Relaxed structures from a DFT study of the reaction Y* + HfCl4(g) → [1 Hf in Y's place, with 1 Cl adsorbed]* + YCl3(g) at a top Y atom (originally bonded to 5 O) on bare bixbyite Y2O3(111)

They can include metastable forms and reference structures, such as a clean host or a free molecule. Learned potentials proposed many of the starting structures, and made any amorphous part.

A slab (ClHfO72Y47), relaxed in r2SCAN+rVV10 with the first 40 atoms held:
121
Lattice="14.9658 0 0 -7.4829 12.9608 0 0 0 27.5" pbc="T T F"
O -0.028 6.558 6
O -1.793 9.699 6
O 1.81 9.658 6
O 3.585 6.307 6.317
O -3.818 6.697 6.316
O 0.222 12.912 6.317
O 9.199 3.11 6.449
O 7.665 6.412 6.45
O 10.955 0.029 6.457
O 5.573 3.434 6.451
O 2.027 3.454 6.459
O 9.457 9.473 6.458
Y -0.003 8.639 6.75
Y 7.278 2.026 6.811
Y 9.565 5.29 6.811
Y 5.596 5.64 6.811
Y -1.866 5.791 6.893
Y 3.394 8.45 6.894
Y -1.538 11.675 6.894
Y 11.103 2.109 7.04
Y 3.754 2.286 7.041
Y 1.62 5.534 7.039
Y 7.582 8.562 7.041
Y -3.504 8.785 7.039
Y 1.873 11.597 7.039
Y 0.318 2.337 7.259
Y -5.621 11.512 7.259
Y 5.294 12.068 7.259
O 1.976 0.774 7.368
O 13.301 1.325 7.368
O 7.161 10.857 7.368
O 5.379 0.816 7.641
O 11.563 4.25 7.64
O 5.496 7.889 7.642
O -0.355 4.382 7.806
O 3.86 10.463 7.805
O -3.515 11.071 7.805
O -1.696 7.598 8.076
O 1.743 7.694 8.076
O -0.058 10.624 8.076
O 7.548 2.299 8.973
O 5.674 5.274 8.981
O 9.207 5.392 8.985
O 10.997 1.913 9.21
O 3.632 2.484 9.219
O 7.821 8.564 9.216
O 2.032 12.126 9.338
O 0.28 2.109 9.448
O 2.006 5.139 9.368
O -4.063 8.641 9.36
O -5.807 11.654 9.434
O 5.513 12.16 9.439
Y 2.135 0.88 9.834
Y 5.587 1.318 9.83
Y 11.031 4.161 9.788
Y 5.842 7.466 9.812
Y 7.17 10.67 9.826
Y 13.123 1.399 9.875
Y 0.006 4.327 10.02
Y 7.452 4.329 9.994
Y -3.755 10.794 10.012
Y 3.733 10.793 10.019
Y 9.096 1.152 10.164
Y 3.936 4.48 10.234
Y 1.829 7.267 10.222
Y 9.381 7.29 10.236
Y -2.143 7.759 10.2
Y 0.296 10.917 10.211
O -0.286 6.537 10.609
O 1.995 9.46 10.637
O -1.717 9.936 10.569
O -2.012 3.521 10.682
O 5.451 9.467 10.666
O -3.446 12.938 10.673
O 7.174 0.067 10.845
O 11.333 6.138 10.817
O 3.96 6.741 10.827
O 5.764 3.235 11.062
O 9.28 3.369 11.07
O 7.399 6.35 11.058
O 13.144 0.974 12.018
O 1.698 1.056 11.963
O 7.546 10.976 11.95
O 0.342 4.256 12.24
O -3.987 10.525 12.227
O 3.649 11.188 12.196
O 9.494 0.895 12.297
O 3.411 4.385 12.405
O 9.588 7.761 12.442
O 0.246 10.705 12.522
O 1.654 7.354 12.711
O -2.009 7.845 12.653
Y -0.312 6.319 12.789
Y -1.876 10.086 12.756
Y 2.19 9.643 12.88
Hf 9.359 2.969 13.038
Y -1.635 3.11 12.986
Y 11.221 6.301 12.978
Y 3.835 6.558 13.001
Y 5.613 10.015 12.977
Y -3.969 12.82 12.989
Y 9.017 9.923 13.144
Y 0.034 12.943 13.084
Y 1.865 2.851 13.154
Y 5.42 3.358 13.216
Y 7.67 6.582 13.214
Y 14.945 0.007 13.274
Y 11.472 0.141 13.261
O 9.365 4.996 13.447
O 7.49 2.326 13.539
O 4.022 8.632 13.541
O -1.937 12.159 13.528
O 11.2 2.462 13.634
O -2.017 5.182 13.601
O 5.755 5.527 13.589
O 3.843 1.951 13.711
O 7.252 8.657 13.677
O 0.006 2.09 14.029
O -5.697 11.902 14.019
O 5.679 11.941 14.027
Cl 1.948 11.869 14.894

A slab (ClHfO72Y47), relaxed in r2SCAN+rVV10 with the first 40 atoms held:
121
Lattice="14.9658 0 0 -7.4829 12.9608 0 0 0 27.5" pbc="T T F"
O -0.028 6.558 6
O -1.793 9.699 6
O 1.81 9.658 6
O 3.585 6.307 6.317
O -3.818 6.697 6.316
O 0.222 12.912 6.317
O 9.199 3.11 6.449
O 7.665 6.412 6.45
O 10.955 0.029 6.457
O 5.573 3.434 6.451
O 2.027 3.454 6.459
O 9.457 9.473 6.458
Y -0.003 8.639 6.75
Y 7.278 2.026 6.811
Y 9.565 5.29 6.811
Y 5.596 5.64 6.811
Y -1.866 5.791 6.893
Y 3.394 8.45 6.894
Y -1.538 11.675 6.894
Y 11.103 2.109 7.04
Y 3.754 2.286 7.041
Y 1.62 5.534 7.039
Y 7.582 8.562 7.041
Y -3.504 8.785 7.039
Y 1.873 11.597 7.039
Y 0.318 2.337 7.259
Y -5.621 11.512 7.259
Y 5.294 12.068 7.259
O 1.976 0.774 7.368
O 13.301 1.325 7.368
O 7.161 10.857 7.368
O 5.379 0.816 7.641
O 11.563 4.25 7.64
O 5.496 7.889 7.642
O -0.355 4.382 7.806
O 3.86 10.463 7.805
O -3.515 11.071 7.805
O -1.696 7.598 8.076
O 1.743 7.694 8.076
O -0.058 10.624 8.076
O 7.564 2.29 8.972
O 5.693 5.276 8.976
O 9.215 5.392 8.991
O 10.986 1.909 9.208
O 3.63 2.475 9.213
O 7.818 8.566 9.224
O 2.005 5.127 9.347
O 2.029 12.142 9.34
O 0.28 2.099 9.437
O -4.042 8.645 9.378
O -5.8 11.653 9.447
O 5.509 12.161 9.436
Y 5.563 1.337 9.806
Y 13.135 1.412 9.823
Y 11.034 4.167 9.789
Y 5.819 7.456 9.834
Y 7.174 10.665 9.833
Y 2.127 0.891 9.878
Y 0.006 4.327 10.021
Y 7.453 4.333 9.993
Y -3.744 10.792 10.024
Y 3.74 10.804 10.008
Y 9.099 1.161 10.172
Y 3.937 4.484 10.22
Y 1.826 7.234 10.215
Y 9.387 7.296 10.242
Y -2.107 7.738 10.226
Y 0.301 10.923 10.194
O -0.293 6.495 10.636
O 1.977 9.479 10.564
O -1.677 9.935 10.616
O -2.02 3.504 10.657
O 5.435 9.475 10.677
O -3.438 12.94 10.688
O 7.147 0.069 10.815
O 11.341 6.142 10.824
O 3.95 6.718 10.849
O 5.791 3.221 11.052
O 9.289 3.343 11.085
O 7.403 6.346 11.059
O 13.17 0.956 11.962
O 1.704 1.071 12.008
O 7.537 10.96 11.959
O 0.322 4.193 12.206
O -3.972 10.506 12.241
O 3.605 11.182 12.218
O 3.438 4.317 12.331
O 9.453 0.832 12.36
O 9.58 7.754 12.448
O 1.634 7.415 12.519
O -1.971 7.837 12.704
O 0.321 10.793 12.665
Y 2.179 9.539 12.755
Y -1.867 10.074 12.789
Y -0.229 6.238 12.886
Y 7.381 0.073 12.973
Y -1.616 3.108 12.961
Y 11.248 6.318 12.986
Y 5.592 9.984 12.99
Y -3.999 12.839 13.004
Y 11.552 0.182 13.133
Hf 9.355 2.984 13.054
Y 3.712 6.471 13.105
Y 9.014 9.908 13.145
Y 5.385 3.377 13.204
Y 7.643 6.576 13.216
Y 0.004 0.007 13.276
Y 1.86 2.938 13.287
O 7.481 2.338 13.546
O 9.364 4.988 13.461
O 3.987 8.598 13.541
O 11.198 2.435 13.611
O -2.026 5.153 13.576
O 5.725 5.532 13.58
O -1.967 12.15 13.551
O 3.851 1.946 13.738
O 7.241 8.654 13.687
O -0.036 2.061 14.03
O -5.705 11.883 14.033
O 5.644 11.948 14.016
Cl 1.764 5.362 14.903
